Relaxed point defects in SrNb2Se4 (Cmm2)

Each is one defect in a periodic cell, named by the atoms that it adds and removes. Nearby atoms may have rearranged, and its site needn't be the most stable one. Unless it was free, the lattice is the bulk crystal's, which may come from another functional.

Sr in place of one Se atom (Nb16Se31Sr9, charge -3, atomic moments summing to 0.8 μB), relaxed in r2SCAN+rVV10:
56
Lattice="3.5166 -7.7511 6.1072 3.5166 -7.7511 -6.1072 14.0663 0 0" pbc="T T T"
Sr 10.727 -7.763 -4.133
Sr 17.428 -7.775 -4.087
Sr 7.056 -7.766 -3.996
Se 12.318 -10.004 -3.018
Se 15.788 -9.986 -2.986
Se 5.258 -5.623 -3.009
Se 8.802 -5.574 -2.98
Se 15.77 -5.564 -3.012
Se 12.316 -5.517 -2.979
Se 8.789 -9.972 -2.924
Se 5.304 -9.947 -2.896
Sr 14.021 -7.755 -1.856
Nb 8.847 -11.794 -1.008
Nb 12.309 -11.641 -0.966
Nb 5.305 -3.892 -1.023
Nb 15.811 -3.851 -1.024
Nb 19.335 -11.739 -0.934
Nb 15.826 -11.633 -0.935
Nb 8.778 -3.894 -0.94
Nb 12.298 -3.854 -0.943
Se 7.051 -13.402 -0.039
Se 14.056 -13.309 -0.013
Se 10.456 -9.989 -0.012
Se 17.672 -9.97 -0.014
Sr 7.213 -9.036 -0.038
Se 7.024 -5.621 0.014
Se 10.55 -5.561 -0.012
Se 3.506 -5.496 -0.036
Se 3.536 -2.223 0.04
Se 7.009 -2.208 -0.027
Se 14.086 -2.176 -0.012
Se 10.62 -13.379 0.059
Se 17.532 -13.356 0.116
Se 14.055 -9.957 0.112
Se 14.077 -5.506 0.088
Se 10.533 -2.197 0.114
Sr 17.51 -7.742 1.914
Nb 7.007 -11.736 1.984
Nb 10.521 -11.678 2.028
Nb 17.576 -11.623 2.032
Sr 10.649 -7.755 1.975
Nb 7.022 -3.903 2.008
Nb 10.547 -3.916 2.047
Nb 14.063 -11.661 2.054
Nb 3.516 -3.893 2.088
Nb 14.078 -3.841 2.068
Se 8.736 -9.958 2.946
Se 5.315 -9.942 2.944
Se 5.274 -5.608 2.99
Se 12.296 -10.009 3.092
Se 15.813 -9.967 3.09
Se 8.789 -5.577 3.061
Se 15.799 -5.569 3.062
Se 12.335 -5.528 3.106
Sr 7.025 -7.762 4.12
Sr 14.068 -7.772 4.223

Nb in place of one Sr atom (Nb17Se32Sr7, charge +1), relaxed in r2SCAN+rVV10:
56
Lattice="3.5166 -7.7511 6.1072 3.5166 -7.7511 -6.1072 14.0663 0 0" pbc="T T T"
Sr 10.575 -7.772 -4.193
Sr 17.555 -7.735 -3.997
Se 15.785 -9.966 -3.058
Se 8.819 -5.562 -3.072
Se 12.351 -5.482 -3.07
Se 8.832 -10.057 -3.023
Se 5.324 -9.955 -3.035
Se 12.308 -10.014 -3.034
Se 5.288 -5.555 -3.008
Se 15.813 -5.427 -3.018
Sr 7.111 -7.78 -1.913
Sr 14.045 -7.719 -1.884
Nb 5.327 -11.679 -1.051
Nb 12.338 -3.783 -1.06
Nb 8.827 -11.778 -1.017
Nb 12.318 -11.724 -1.032
Nb 15.849 -11.641 -1.037
Nb 8.817 -3.895 -1.032
Nb 5.284 -3.826 -1.026
Nb 1.784 -3.701 -1.032
Se 7.076 -13.485 -0.095
Se 14.124 -13.333 -0.08
Se 10.553 -10.08 -0.065
Se 17.636 -9.978 -0.104
Se 10.617 -5.527 -0.085
Se 3.483 -5.423 -0.087
Se 14.1 -1.979 -0.116
Se 10.567 -13.513 -0.003
Se 7.109 -10.077 0
Se 14.051 -10.011 0.002
Se 7.028 -5.539 0.012
Se 14.113 -5.386 -0.014
Se 7.077 -2.239 -0.045
Se 10.531 -2.21 0.044
Se 3.546 -2.01 0.009
Se 17.611 -13.265 0.061
Sr 17.555 -7.727 1.811
Sr 10.48 -7.772 1.92
Nb 7.09 -11.656 2.012
Nb 10.536 -11.698 1.982
Nb 14.073 -11.654 1.976
Nb 17.608 -11.548 2.014
Nb 3.516 -3.861 2.004
Nb 7.056 -3.926 2.013
Nb 10.542 -3.905 1.998
Nb 14.097 -3.773 1.972
Se 8.805 -10.002 3.017
Se 12.295 -10.01 3.012
Se 15.795 -9.92 2.979
Se 5.367 -9.792 3.035
Se 8.785 -5.581 3.03
Se 12.356 -5.51 2.985
Se 15.796 -5.509 2.973
Se 5.308 -5.678 3.053
Sr 14.062 -7.741 4.202
Nb 5.471 -7.696 5.087

Nb in place of one Sr atom (Nb17Se32Sr7, charge -1, atomic moments summing to 3.1 μB), relaxed in r2SCAN+rVV10:
56
Lattice="3.5166 -7.7511 6.1072 3.5166 -7.7511 -6.1072 14.0663 0 0" pbc="T T T"
Sr 10.553 -7.749 -4.237
Sr 17.569 -7.753 -4.068
Se 5.31 -9.971 -3.06
Se 8.81 -9.977 -3.062
Se 15.805 -9.97 -3.065
Se 12.32 -9.947 -3.072
Se 5.298 -5.568 -3.058
Se 8.801 -5.547 -3.087
Se 12.333 -5.513 -3.082
Se 15.818 -5.507 -3.041
Sr 7.069 -7.766 -1.924
Sr 14.056 -7.732 -1.901
Nb 12.314 -11.638 -1.052
Nb 5.291 -3.872 -1.053
Nb 5.304 -11.656 -1.039
Nb 8.814 -11.676 -1.036
Nb 15.848 -11.628 -1.033
Nb 8.812 -3.882 -1.044
Nb 1.79 -3.814 -1.026
Nb 12.326 -3.841 -1.042
Se 7.051 -13.395 -0.082
Se 14.084 -13.293 -0.095
Se 10.547 -9.994 -0.062
Se 17.624 -9.958 -0.078
Se 3.519 -5.514 -0.074
Se 10.581 -5.542 -0.071
Se 7.056 -2.211 -0.097
Se 14.082 -2.11 -0.071
Se 10.571 -13.376 -0.038
Se 17.599 -13.287 0.035
Se 7.067 -10.021 0.021
Se 14.076 -9.976 0.018
Se 7.051 -5.533 0.025
Se 14.095 -5.47 0.012
Se 10.549 -2.208 0.022
Se 3.568 -2.139 -0.02
Sr 3.638 -7.744 1.944
Nb 7.068 -11.677 1.994
Nb 10.533 -11.658 1.977
Nb 14.073 -11.641 1.979
Nb 17.618 -11.59 1.998
Sr 10.424 -7.757 1.973
Nb 3.536 -3.869 1.982
Nb 7.055 -3.851 1.986
Nb 10.539 -3.887 1.993
Nb 14.086 -3.831 1.989
Se 8.768 -10.005 3.023
Se 12.301 -9.979 3.007
Se 5.373 -9.934 3.024
Se 15.833 -9.947 3.003
Se 5.342 -5.547 3.013
Se 8.755 -5.522 3.033
Se 12.323 -5.527 3.009
Se 15.835 -5.533 2.994
Sr 14.08 -7.747 4.156
Nb 5.554 -7.781 5.383

Nb in place of one Sr atom (Nb17Se32Sr7, charge -3), relaxed in r2SCAN+rVV10:
56
Lattice="3.5166 -7.7511 6.1072 3.5166 -7.7511 -6.1072 14.0663 0 0" pbc="T T T"
Sr 10.532 -7.772 -4.204
Sr 3.527 -7.733 -3.998
Se 5.318 -9.958 -3.058
Se 12.329 -9.969 -3.051
Se 15.806 -9.964 -3.07
Se 8.797 -5.559 -3.077
Se 12.348 -5.5 -3.084
Se 8.825 -10.067 -2.996
Se 5.295 -5.561 -3.015
Se 15.834 -5.43 -3.006
Sr 7.076 -7.786 -1.932
Sr 14.088 -7.716 -1.911
Nb 5.322 -11.661 -1.061
Nb 12.294 -11.686 -1.064
Nb 12.342 -3.806 -1.061
Nb 8.828 -11.847 -1.008
Nb 15.849 -11.624 -1.037
Nb 8.808 -3.894 -1.031
Nb 5.267 -3.837 -1.028
Nb 1.793 -3.689 -1.016
Se 6.993 -13.56 -0.093
Se 14.099 -13.318 -0.095
Se 10.515 -10.07 -0.076
Se 17.639 -9.952 -0.089
Se 3.482 -5.456 -0.077
Se 10.606 -5.543 -0.081
Se 7.06 -2.219 -0.062
Se 14.07 -1.934 -0.116
Se 10.589 -13.572 -0.01
Se 7.129 -10.088 -0.007
Se 14.049 -9.99 0.003
Se 7.029 -5.537 0.025
Se 14.123 -5.406 -0.02
Se 10.536 -2.215 0.031
Se 3.56 -1.99 0.001
Se 17.607 -13.258 0.056
Sr 10.471 -7.778 1.936
Sr 3.538 -7.732 1.911
Nb 7.109 -11.651 2.026
Nb 10.511 -11.682 1.976
Nb 14.068 -11.652 1.972
Nb 17.625 -11.549 2.021
Nb 3.514 -3.86 1.996
Nb 7.086 -3.89 2.024
Nb 10.549 -3.902 1.999
Nb 14.099 -3.795 1.969
Se 8.797 -9.98 3.037
Se 12.303 -9.991 3.013
Se 15.804 -9.937 2.982
Se 5.407 -9.779 3.03
Se 5.372 -5.738 3.023
Se 8.782 -5.577 3.032
Se 12.357 -5.53 2.999
Se 15.815 -5.52 2.976
Sr 14.145 -7.733 4.218
Nb 5.313 -7.625 5.094

Nb in place of one Sr atom (Nb17Se32Sr7, charge -2, atomic moments summing to 2.5 μB), loosely relaxed in r2SCAN+rVV10:
56
Lattice="3.5166 -7.7511 6.1072 3.5166 -7.7511 -6.1072 14.0663 0 0" pbc="T T T"
Sr 10.56 -7.75 -4.231
Sr 17.553 -7.75 -4.033
Se 5.311 -9.966 -3.058
Se 8.81 -9.975 -3.06
Se 15.801 -9.973 -3.06
Se 12.326 -9.943 -3.072
Se 5.301 -5.571 -3.053
Se 8.799 -5.55 -3.086
Se 12.336 -5.52 -3.079
Se 15.815 -5.504 -3.034
Sr 7.071 -7.768 -1.936
Sr 14.061 -7.73 -1.902
Nb 12.309 -11.647 -1.055
Nb 5.284 -3.86 -1.054
Nb 5.308 -11.668 -1.041
Nb 8.819 -11.688 -1.033
Nb 15.85 -11.636 -1.029
Nb 8.815 -3.876 -1.044
Nb 1.796 -3.797 -1.018
Nb 12.333 -3.831 -1.047
Se 7.06 -13.421 -0.08
Se 14.084 -13.3 -0.095
Se 10.547 -9.997 -0.071
Se 17.628 -9.962 -0.085
Se 3.516 -5.511 -0.082
Se 10.586 -5.538 -0.078
Se 7.058 -2.204 -0.098
Se 14.085 -2.086 -0.066
Se 10.568 -13.397 -0.026
Se 17.6 -13.3 0.042
Se 7.07 -10.027 0.016
Se 14.073 -9.979 0.014
Se 7.046 -5.529 0.019
Se 14.099 -5.463 0.01
Se 10.551 -2.2 0.025
Se 3.57 -2.115 -0.006
Sr 3.642 -7.743 1.929
Nb 7.076 -11.682 1.995
Nb 10.531 -11.656 1.971
Nb 14.077 -11.645 1.978
Nb 17.614 -11.586 1.996
Sr 10.441 -7.757 1.955
Nb 3.531 -3.872 1.977
Nb 10.542 -3.891 1.992
Nb 7.059 -3.847 1.984
Nb 14.092 -3.828 1.992
Se 8.767 -9.993 3.015
Se 12.305 -9.975 3.001
Se 5.379 -9.923 3.015
Se 15.832 -9.937 2.995
Se 5.345 -5.55 3.004
Se 8.755 -5.533 3.026
Se 12.327 -5.534 3.009
Se 15.834 -5.545 2.988
Sr 14.084 -7.749 4.152
Nb 5.467 -7.789 5.429

Nb in place of one Se atom (Nb17Se31Sr8, charge -1, atomic moments summing to 1.2 μB), loosely relaxed in r2SCAN+rVV10:
56
Lattice="3.5166 -7.7511 6.1072 3.5166 -7.7511 -6.1072 14.0663 0 0" pbc="T T T"
Sr 10.546 -7.767 -4.1
Sr 17.59 -7.788 -4.084
Se 5.319 -10.023 -3.081
Se 8.746 -10.016 -3.09
Se 8.749 -5.549 -3.051
Se 12.336 -10.002 -3.04
Se 15.809 -10.016 -3.041
Se 12.341 -5.564 -3.048
Se 15.858 -5.572 -3.019
Se 5.216 -5.542 -2.981
Sr 7.013 -7.784 -1.905
Sr 14.114 -7.79 -1.862
Nb 1.752 -3.704 -1.071
Nb 8.785 -11.674 -1.024
Nb 12.307 -11.672 -1.004
Nb 15.831 -11.688 -1.009
Nb 19.352 -11.688 -1.019
Nb 8.785 -3.89 -1.008
Nb 12.322 -3.891 -1.014
Nb 5.279 -3.704 -1.012
Nb 3.484 -5.677 -0.787
Se 7.042 -13.358 -0.055
Se 10.545 -9.986 -0.072
Se 17.59 -10.025 -0.082
Se 10.552 -5.576 -0.071
Se 14.058 -13.351 -0.043
Se 7.032 -10.02 0.003
Se 6.925 -5.496 0.022
Se 14.186 -5.49 0.015
Se 7.126 -2.138 -0.011
Se 13.987 -2.135 -0.021
Se 10.533 -13.31 0.074
Se 17.597 -13.34 0.066
Se 14.074 -10.026 0.055
Se 10.554 -2.259 0.051
Se 3.506 -2.089 0.054
Sr 17.543 -7.749 1.818
Nb 3.516 -3.951 1.83
Sr 10.574 -7.768 1.918
Nb 7.016 -11.651 1.984
Nb 14.066 -11.683 2.019
Nb 10.524 -11.602 2.023
Nb 17.597 -11.629 2.007
Nb 7.033 -3.861 2.005
Nb 10.555 -3.931 2.009
Nb 14.075 -3.863 2.004
Se 5.282 -9.91 2.939
Se 12.328 -9.988 3.047
Se 15.824 -10.001 3.036
Se 8.749 -9.909 2.976
Se 5.252 -5.554 2.97
Se 8.774 -5.56 3.032
Se 12.341 -5.572 3.031
Se 15.833 -5.562 2.982
Sr 14.116 -7.777 4.209
Sr 6.988 -7.718 4.166

Nb in place of one Se atom (Nb17Se31Sr8, charge -3), loosely relaxed in r2SCAN+rVV10:
56
Lattice="3.5166 -7.7511 6.1072 3.5166 -7.7511 -6.1072 14.0663 0 0" pbc="T T T"
Sr 3.588 -7.678 -4.283
Sr 10.468 -7.699 -4.149
Se 5.262 -9.938 -3.202
Se 15.848 -9.92 -3.093
Se 15.784 -5.599 -3.062
Se 12.329 -5.515 -3.092
Se 8.701 -9.909 -3.04
Se 12.284 -9.896 -3.038
Se 8.801 -5.488 -3.011
Se 5.512 -5.724 -2.944
Sr 14.086 -7.767 -1.937
Sr 6.941 -8.015 -1.483
Nb 19.167 -11.695 -1.326
Nb 12.318 -3.843 -1.06
Nb 15.818 -11.577 -1.025
Nb 8.687 -11.501 -0.954
Nb 12.264 -11.548 -0.968
Nb 1.789 -3.925 -1.02
Nb 5.355 -3.887 -0.973
Nb 8.811 -3.803 -0.99
Se 14.028 -13.231 -0.057
Se 17.67 -9.888 -0.111
Se 3.56 -5.573 -0.077
Se 14.104 -2.206 -0.112
Se 17.505 -13.286 0.017
Se 6.906 -13.071 0.009
Se 10.457 -9.882 0.012
Se 10.552 -5.487 -0.046
Se 14.034 -5.54 -0.008
Se 3.541 -2.227 0.011
Se 10.592 -2.156 0.035
Se 7.044 -2.132 -0.028
Se 10.475 -13.217 0.058
Se 14.064 -9.911 0.06
Se 7.113 -5.482 0.101
Nb 6.311 -10.337 0.545
Sr 3.695 -7.752 1.891
Nb 14.054 -3.867 1.944
Nb 14.089 -11.592 2.023
Nb 17.586 -11.563 1.983
Sr 10.486 -7.694 1.963
Nb 3.478 -3.901 1.969
Nb 7.012 -3.792 2.027
Nb 10.547 -3.822 2.013
Nb 10.562 -11.589 2.086
Nb 7.229 -11.78 2.367
Se 15.808 -5.681 2.836
Se 15.856 -9.908 3.023
Se 12.28 -5.497 3.044
Se 5.338 -9.947 3.056
Se 8.846 -9.925 3.138
Se 12.333 -9.906 3.054
Se 5.259 -5.463 3.118
Se 8.761 -5.439 3.085
Sr 7.027 -7.69 4.157
Sr 14.1 -7.703 4.157

Nb in place of one Se atom (Nb17Se31Sr8, charge -2, atomic moments summing to 0.5 μB), relaxed in r2SCAN+rVV10:
56
Lattice="3.5166 -7.7511 6.1072 3.5166 -7.7511 -6.1072 14.0663 0 0" pbc="T T T"
Sr 3.572 -7.672 -4.271
Sr 10.487 -7.708 -4.155
Se 5.257 -9.936 -3.199
Se 15.84 -9.923 -3.097
Se 15.788 -5.574 -3.061
Se 12.331 -5.509 -3.089
Se 8.722 -9.928 -3.048
Se 12.285 -9.913 -3.036
Se 8.804 -5.496 -3.014
Se 5.495 -5.71 -2.947
Sr 14.082 -7.765 -1.937
Sr 6.995 -7.99 -1.59
Nb 19.149 -11.7 -1.334
Nb 12.319 -3.837 -1.061
Nb 12.264 -11.56 -0.969
Nb 15.807 -11.576 -1.031
Nb 8.69 -11.499 -0.955
Nb 1.794 -3.899 -1.022
Nb 5.354 -3.893 -0.965
Nb 8.814 -3.824 -0.985
Se 14.031 -13.236 -0.056
Se 17.657 -9.894 -0.115
Se 3.547 -5.563 -0.077
Se 14.097 -2.185 -0.115
Se 17.496 -13.283 0.022
Se 6.896 -13.038 0.023
Se 10.463 -9.886 0.014
Se 10.564 -5.497 -0.047
Se 14.041 -5.523 -0.019
Se 3.551 -2.227 0.026
Se 7.052 -2.156 -0.016
Se 10.583 -2.164 0.038
Se 10.471 -13.211 0.068
Se 14.057 -9.916 0.06
Se 7.11 -5.514 0.103
Nb 6.299 -10.329 0.518
Sr 3.655 -7.741 1.893
Nb 14.052 -3.856 1.932
Nb 14.088 -11.597 2.02
Nb 17.575 -11.562 1.982
Sr 10.522 -7.699 1.966
Nb 3.477 -3.902 1.976
Nb 7.016 -3.818 2.033
Nb 10.545 -3.831 2.011
Nb 10.563 -11.59 2.092
Nb 7.24 -11.751 2.366
Se 15.793 -5.675 2.83
Se 5.336 -9.944 3.043
Se 15.846 -9.91 3.022
Se 12.287 -5.491 3.039
Se 12.338 -9.921 3.065
Se 5.251 -5.477 3.131
Se 8.77 -5.457 3.088
Se 8.865 -9.916 3.161
Sr 7.042 -7.687 4.212
Sr 14.09 -7.703 4.168

Nb in place of one Se atom (Nb17Se31Sr8, charge -4, atomic moments summing to 0.7 μB), relaxed in r2SCAN+rVV10:
56
Lattice="3.5166 -7.7511 6.1072 3.5166 -7.7511 -6.1072 14.0663 0 0" pbc="T T T"
Sr 3.581 -7.668 -4.286
Sr 10.478 -7.701 -4.148
Se 5.265 -9.925 -3.212
Se 15.846 -9.915 -3.092
Se 15.783 -5.588 -3.069
Se 12.324 -5.522 -3.087
Se 8.712 -9.909 -3.048
Se 12.291 -9.897 -3.034
Se 8.8 -5.498 -3.007
Se 5.513 -5.733 -2.943
Sr 14.094 -7.763 -1.934
Sr 6.978 -8.025 -1.499
Nb 19.172 -11.684 -1.337
Nb 12.323 -3.843 -1.052
Nb 12.268 -11.555 -0.966
Nb 15.814 -11.574 -1.018
Nb 8.685 -11.497 -0.952
Nb 5.355 -3.888 -0.979
Nb 15.832 -3.918 -1.019
Nb 8.809 -3.811 -0.981
Se 14.033 -13.24 -0.053
Se 17.681 -9.886 -0.112
Se 3.548 -5.575 -0.085
Se 14.098 -2.196 -0.11
Se 17.513 -13.28 0.018
Se 6.9 -13.063 0.01
Se 10.466 -9.889 0.007
Se 10.557 -5.494 -0.047
Se 14.031 -5.545 -0.001
Se 3.538 -2.226 0.004
Se 10.59 -2.156 0.038
Se 7.043 -2.137 -0.023
Se 10.473 -13.223 0.057
Se 14.06 -9.909 0.068
Se 7.106 -5.488 0.101
Nb 6.312 -10.321 0.542
Sr 3.678 -7.757 1.892
Nb 14.055 -3.863 1.943
Nb 14.083 -11.597 2.026
Nb 17.563 -11.551 1.987
Sr 10.492 -7.698 1.956
Nb 3.477 -3.901 1.964
Nb 7.018 -3.797 2.031
Nb 10.549 -3.828 2.011
Nb 10.559 -11.595 2.087
Nb 7.244 -11.771 2.363
Se 15.809 -5.682 2.833
Se 5.333 -9.938 3.04
Se 15.838 -9.904 3.031
Se 12.284 -5.502 3.047
Se 8.857 -9.918 3.145
Se 12.329 -9.909 3.063
Se 5.256 -5.469 3.118
Se 8.767 -5.451 3.086
Sr 7.018 -7.693 4.157
Sr 14.101 -7.698 4.159

Se in place of one Sr atom (Nb16Se33Sr7, charge -2), relaxed in r2SCAN+rVV10:
56
Lattice="3.5166 -7.7511 6.1072 3.5166 -7.7511 -6.1072 14.0663 0 0" pbc="T T T"
Se 7.031 -7.753 -5.889
Sr 3.826 -7.809 -4.416
Sr 10.259 -7.706 -4.408
Se 12.265 -9.852 -3.169
Se 15.866 -5.666 -3.175
Se 5.316 -10.08 -3.104
Se 8.738 -9.984 -3.136
Se 15.89 -9.946 -3.133
Se 12.241 -5.572 -3.135
Se 5.324 -5.528 -3.136
Se 8.749 -5.435 -3.105
Sr 14.074 -7.76 -2.056
Sr 7.037 -7.756 -2.035
Nb 15.835 -11.576 -1.051
Nb 8.767 -11.54 -1.053
Nb 12.321 -11.446 -1.059
Nb 15.81 -4.074 -1.06
Nb 5.292 -3.974 -1.052
Nb 12.295 -3.944 -1.05
Nb 19.328 -11.665 -1.036
Nb 8.805 -3.851 -1.035
Se 7.065 -13.282 -0.13
Se 14.025 -13.171 -0.121
Se 10.503 -9.796 -0.069
Se 3.559 -5.723 -0.073
Se 14.103 -2.351 -0.119
Se 6.998 -2.237 -0.126
Se 17.54 -13.308 -0.01
Se 10.573 -13.004 -0.004
Se 17.616 -9.973 -0.035
Se 6.969 -9.943 0.029
Se 14.126 -9.858 0.023
Se 14.003 -5.662 0.022
Se 7.094 -5.572 0.029
Se 10.513 -5.546 -0.037
Se 3.486 -2.512 -0.008
Se 10.592 -2.21 -0.007
Nb 7.036 -11.675 1.969
Nb 17.6 -11.68 1.991
Nb 14.061 -11.572 1.971
Nb 10.508 -11.487 2.013
Nb 3.555 -4.031 2.012
Nb 14.069 -3.946 1.972
Nb 7.025 -3.841 1.971
Nb 10.529 -3.838 1.992
Sr 3.75 -7.806 2.06
Sr 10.321 -7.71 2.063
Se 15.872 -9.992 3.041
Se 12.298 -9.889 3.036
Se 15.834 -5.627 3.032
Se 12.259 -5.526 3.039
Se 5.319 -10.101 3.095
Se 8.664 -9.971 3.105
Se 5.399 -5.544 3.104
Se 8.743 -5.416 3.093
Sr 14.071 -7.759 4.113

Se in place of one Sr atom (Nb16Se33Sr7, charge -4), relaxed in r2SCAN+rVV10:
56
Lattice="3.5166 -7.7511 6.1072 3.5166 -7.7511 -6.1072 14.0663 0 0" pbc="T T T"
Sr 10.551 -7.759 -4.033
Se 15.859 -10.215 -3.115
Se 5.185 -10.133 -3.092
Se 12.401 -10.002 -3.094
Se 8.695 -5.516 -3.098
Se 15.911 -5.385 -3.096
Se 5.238 -5.303 -3.118
Se 8.752 -9.918 -3.05
Se 12.342 -5.599 -3.05
Sr 14.598 -7.79 -2.114
Sr 6.498 -7.727 -2.11
Se 17.579 -7.76 -1.679
Nb 15.81 -11.838 -1.059
Nb 19.374 -11.783 -1.054
Nb 12.314 -11.677 -1.069
Nb 8.764 -11.631 -1.053
Nb 8.787 -3.841 -1.07
Nb 1.726 -3.736 -1.058
Nb 5.289 -3.681 -1.061
Nb 12.335 -3.889 -1.049
Se 10.573 -9.942 -0.168
Se 10.523 -5.577 -0.17
Se 13.994 -13.421 -0.06
Se 17.556 -10.261 -0.1
Se 14.121 -10.058 -0.062
Se 6.973 -9.939 -0.103
Se 14.128 -5.581 -0.102
Se 6.979 -5.458 -0.065
Se 3.546 -5.259 -0.101
Se 7.102 -2.098 -0.059
Se 7.091 -13.337 0.025
Se 10.52 -13.253 0.039
Se 10.579 -2.265 0.042
Se 14.009 -2.184 0.026
Se 17.611 -13.464 0.081
Se 3.488 -2.056 0.081
Sr 17.58 -7.759 1.39
Sr 10.553 -7.759 1.806
Nb 7.012 -11.509 1.937
Nb 14.083 -4.009 1.937
Nb 14.071 -11.692 1.962
Nb 17.578 -11.69 2.001
Nb 10.546 -11.505 1.952
Nb 10.551 -4.012 1.953
Nb 3.517 -3.827 2.001
Nb 7.026 -3.824 1.962
Se 15.839 -9.993 2.968
Se 12.373 -9.933 2.977
Se 5.194 -9.847 2.953
Se 8.762 -9.799 2.97
Se 12.335 -5.718 2.97
Se 15.901 -5.668 2.953
Se 8.724 -5.585 2.974
Se 5.258 -5.524 2.963
Sr 14.196 -7.814 4.189
Sr 6.911 -7.704 4.188

Se in place of one Sr atom (Nb16Se33Sr7, charge -3, atomic moments summing to 0.8 μB), relaxed in r2SCAN+rVV10:
56
Lattice="3.5166 -7.7511 6.1072 3.5166 -7.7511 -6.1072 14.0663 0 0" pbc="T T T"
Sr 10.552 -7.759 -4.045
Se 15.862 -10.203 -3.111
Se 5.182 -10.126 -3.089
Se 12.391 -10.003 -3.09
Se 8.754 -9.93 -3.055
Se 12.341 -5.587 -3.055
Se 8.705 -5.514 -3.093
Se 15.913 -5.393 -3.093
Se 5.236 -5.315 -3.115
Sr 14.541 -7.79 -2.117
Sr 6.558 -7.727 -2.117
Se 17.584 -7.757 -1.572
Nb 15.808 -11.833 -1.064
Nb 19.378 -11.788 -1.066
Nb 12.315 -11.675 -1.065
Nb 8.761 -11.637 -1.055
Nb 12.338 -3.882 -1.054
Nb 8.784 -3.843 -1.064
Nb 1.719 -3.731 -1.07
Nb 5.291 -3.687 -1.067
Se 10.568 -9.952 -0.163
Se 10.528 -5.567 -0.164
Se 13.999 -13.414 -0.061
Se 17.566 -10.261 -0.123
Se 14.121 -10.054 -0.061
Se 6.976 -9.949 -0.105
Se 14.124 -5.571 -0.105
Se 6.978 -5.464 -0.064
Se 3.531 -5.259 -0.126
Se 7.097 -2.105 -0.06
Se 7.091 -13.342 0.019
Se 10.522 -13.253 0.036
Se 10.576 -2.264 0.038
Se 14.008 -2.177 0.021
Se 17.61 -13.454 0.077
Se 3.488 -2.068 0.075
Sr 17.582 -7.759 1.444
Sr 10.553 -7.759 1.806
Nb 7.016 -11.518 1.931
Nb 14.078 -4 1.931
Nb 14.07 -11.687 1.958
Nb 17.583 -11.683 1.997
Nb 10.544 -11.518 1.955
Nb 10.552 -3.999 1.956
Nb 3.514 -3.835 1.997
Nb 7.027 -3.83 1.957
Se 5.204 -9.855 2.945
Se 15.892 -5.661 2.945
Se 15.839 -9.994 2.964
Se 12.367 -9.939 2.98
Se 8.763 -9.81 2.966
Se 12.333 -5.707 2.966
Se 8.729 -5.578 2.976
Se 5.26 -5.523 2.961
Sr 14.188 -7.811 4.189
Sr 6.92 -7.708 4.188

Se in place of one Nb atom (Nb15Se33Sr8, charge +1, atomic moments summing to 1.6 μB), relaxed in r2SCAN+rVV10:
56
Lattice="3.5166 -7.7511 6.1072 3.5166 -7.7511 -6.1072 14.0663 0 0" pbc="T T T"
Sr 3.537 -7.723 -4.21
Sr 10.543 -7.733 -4.158
Se 5.269 -5.534 -3.155
Se 8.77 -9.974 -3.085
Se 12.349 -9.953 -3.053
Se 15.826 -9.969 -3.06
Se 8.765 -5.506 -3.096
Se 12.322 -5.538 -3.077
Se 15.824 -5.506 -3.105
Se 5.246 -9.98 -3.045
Sr 6.966 -7.698 -2
Sr 14.116 -7.736 -1.921
Nb 8.792 -11.629 -1.044
Nb 12.329 -11.623 -1.028
Nb 15.825 -11.629 -1.02
Nb 19.324 -11.634 -1.027
Nb 8.921 -3.869 -1.015
Nb 12.307 -3.877 -1.026
Nb 15.696 -3.884 -1.015
Se 7.026 -13.308 -0.129
Se 14.074 -13.305 -0.07
Se 17.574 -9.953 -0.067
Se 10.557 -9.95 -0.128
Se 3.355 -5.593 -0.071
Se 10.6 -5.564 -0.052
Se 5.274 -3.876 -0.144
Se 7.193 -2.16 -0.07
Se 10.559 -13.303 -0.029
Se 17.574 -13.29 0.034
Se 7.025 -9.954 -0.027
Se 14.077 -9.966 0.035
Se 14.012 -2.193 -0.049
Se 7.225 -5.586 0.078
Se 14.01 -5.563 0.065
Se 3.321 -2.167 0.081
Se 10.606 -2.191 0.067
Nb 7.046 -11.645 1.898
Nb 10.534 -11.612 1.897
Sr 3.528 -7.771 1.95
Sr 10.536 -7.781 1.898
Nb 14.076 -11.646 1.988
Nb 17.572 -11.61 1.988
Nb 3.441 -3.901 2.029
Nb 7.106 -3.852 2.028
Nb 10.561 -3.885 2.006
Nb 14.054 -3.868 2.007
Se 5.299 -9.998 3.014
Se 8.797 -9.968 2.951
Se 12.307 -9.999 3.004
Se 15.81 -9.966 3.032
Se 5.296 -5.53 3.02
Se 12.306 -5.534 3.045
Se 15.782 -5.552 3.052
Se 8.819 -5.523 3.059
Sr 7.111 -7.807 4.109
Sr 14.025 -7.769 4.187
